Relaxed point defects in Zr3C2 (R-3m)

Each is one defect in a periodic cell, named by the atoms that it adds and removes. Nearby atoms may have rearranged, and its site needn't be the most stable one. Unless it was free, the lattice is the bulk crystal's, which may come from another functional.

Au in place of one Zr atom (AuC24Zr35, net moment 0.1 μB), relaxed in r2SCAN:
60
Lattice="5.0058 -8.6703 0 -3.3372 15.4139 8.152 -16.6861 25.0476 16.304" pbc="T T T"
Zr 3.342 -5.787 0.016
Zr 1.665 -2.883 0.016
Zr 0.008 0.005 0.026
Au 0.021 0.01 5.176
Zr -1.638 2.888 5.553
Zr 1.647 2.88 5.568
Zr -3.324 5.808 5.553
Zr 0.01 5.786 5.565
Zr -1.688 8.657 5.569
C -1.655 4.825 6.737
C 1.67 4.82 6.753
C -3.271 7.677 6.766
C 0.004 7.706 6.753
C -1.696 10.581 6.75
C -4.998 10.669 6.765
Zr -5.001 6.771 8.124
Zr -6.648 9.624 8.124
Zr -3.35 9.626 8.146
Zr -1.655 6.741 8.178
Zr -5.002 12.537 8.178
C -4.995 8.677 9.535
C -1.664 8.671 9.586
C -6.674 11.559 9.56
C -3.335 11.564 9.586
C -8.344 14.452 9.56
C -5.006 14.45 9.591
Zr -5.007 10.607 10.761
Zr -1.65 10.608 10.773
Zr -6.702 13.471 10.765
Zr -3.327 13.504 10.802
Zr -8.335 16.372 10.762
Zr -4.986 16.378 10.802
Zr -10.008 15.414 13.711
Zr -6.654 15.395 13.707
Zr -11.678 18.307 13.711
Zr -8.325 18.315 13.705
Zr -13.368 21.183 13.712
Zr -10.017 21.221 13.707
C -10.001 17.347 14.895
C -6.646 17.33 14.881
C -11.688 20.23 14.891
C -8.338 20.261 14.881
C -13.353 23.115 14.891
C -10.064 23.09 14.906
Zr -10.007 19.268 16.31
Zr -11.685 22.155 16.309
Zr -13.346 25.051 16.309
Zr -11.681 27.937 16.304
C -13.341 21.198 17.705
C -10.005 21.203 17.708
C -15.013 24.085 17.742
C -11.669 24.086 17.708
C -16.683 26.978 17.742
C -13.349 26.974 17.719
Zr -13.324 23.114 18.906
Zr -9.997 23.129 18.903
Zr -15.028 26.005 18.937
Zr -11.681 26.003 18.903
Zr -16.68 28.926 18.906
Zr -13.356 28.904 18.903

Au in place of one C atom (AuC23Zr36, net moment 0.6 μB), relaxed in r2SCAN:
60
Lattice="5.0058 -8.6703 0 -3.3372 15.4139 8.152 -16.6861 25.0476 16.304" pbc="T T T"
Zr -1.677 2.887 5.493
Zr 1.656 2.899 5.493
Zr -3.344 5.774 5.493
Zr -0.019 5.769 5.51
Zr -4.995 8.677 5.542
Zr -1.667 8.655 5.493
C -1.678 4.812 6.688
C 1.659 4.81 6.701
C -3.345 7.709 6.724
C -0.011 7.702 6.701
C -5.007 10.589 6.724
C -1.684 10.588 6.705
Zr -3.333 3.856 8.111
Zr -1.658 6.738 8.074
Zr -3.277 9.668 8.088
Zr -5.006 12.535 8.074
C -1.615 8.692 9.501
C -6.714 11.569 9.499
C -3.292 11.596 9.501
C -8.355 14.412 9.499
C -4.994 14.457 9.513
Zr -1.682 10.589 10.714
Zr -6.665 13.492 10.692
Zr -3.308 13.536 10.699
Zr -4.949 16.378 10.699
Zr -4.999 11.009 10.77
Zr -7.983 16.177 10.77
Au -10.018 17.337 11.695
Zr -13.351 21.193 13.648
Zr -10.009 15.39 13.717
Zr -6.658 15.402 13.683
Zr -11.7 18.318 13.717
Zr -8.303 18.327 13.725
Zr -10.014 21.214 13.683
C -10.013 17.34 14.913
C -6.647 17.318 14.891
C -11.675 20.245 14.856
C -8.349 20.266 14.891
C -13.334 23.118 14.856
C -10 23.128 14.886
Zr -11.702 22.145 16.245
Zr -10.011 19.258 16.274
Zr -8.342 22.102 16.256
Zr -13.357 25.053 16.274
Zr -10.059 25.077 16.256
C -10.02 21.136 17.667
C -13.363 21.186 17.669
C -15.021 24.107 17.663
C -11.735 24.106 17.667
C -16.668 26.96 17.663
C -13.346 26.976 17.682
Zr -10.386 22.905 18.937
Zr -13.402 23.113 18.861
Zr -15.001 26.021 18.87
Zr -11.681 26.009 18.866
Zr -16.719 28.859 18.861
Zr -13.35 28.901 18.866
Zr -15.018 31.791 24.412
Zr -16.685 34.687 24.41
Zr -18.349 37.569 24.41
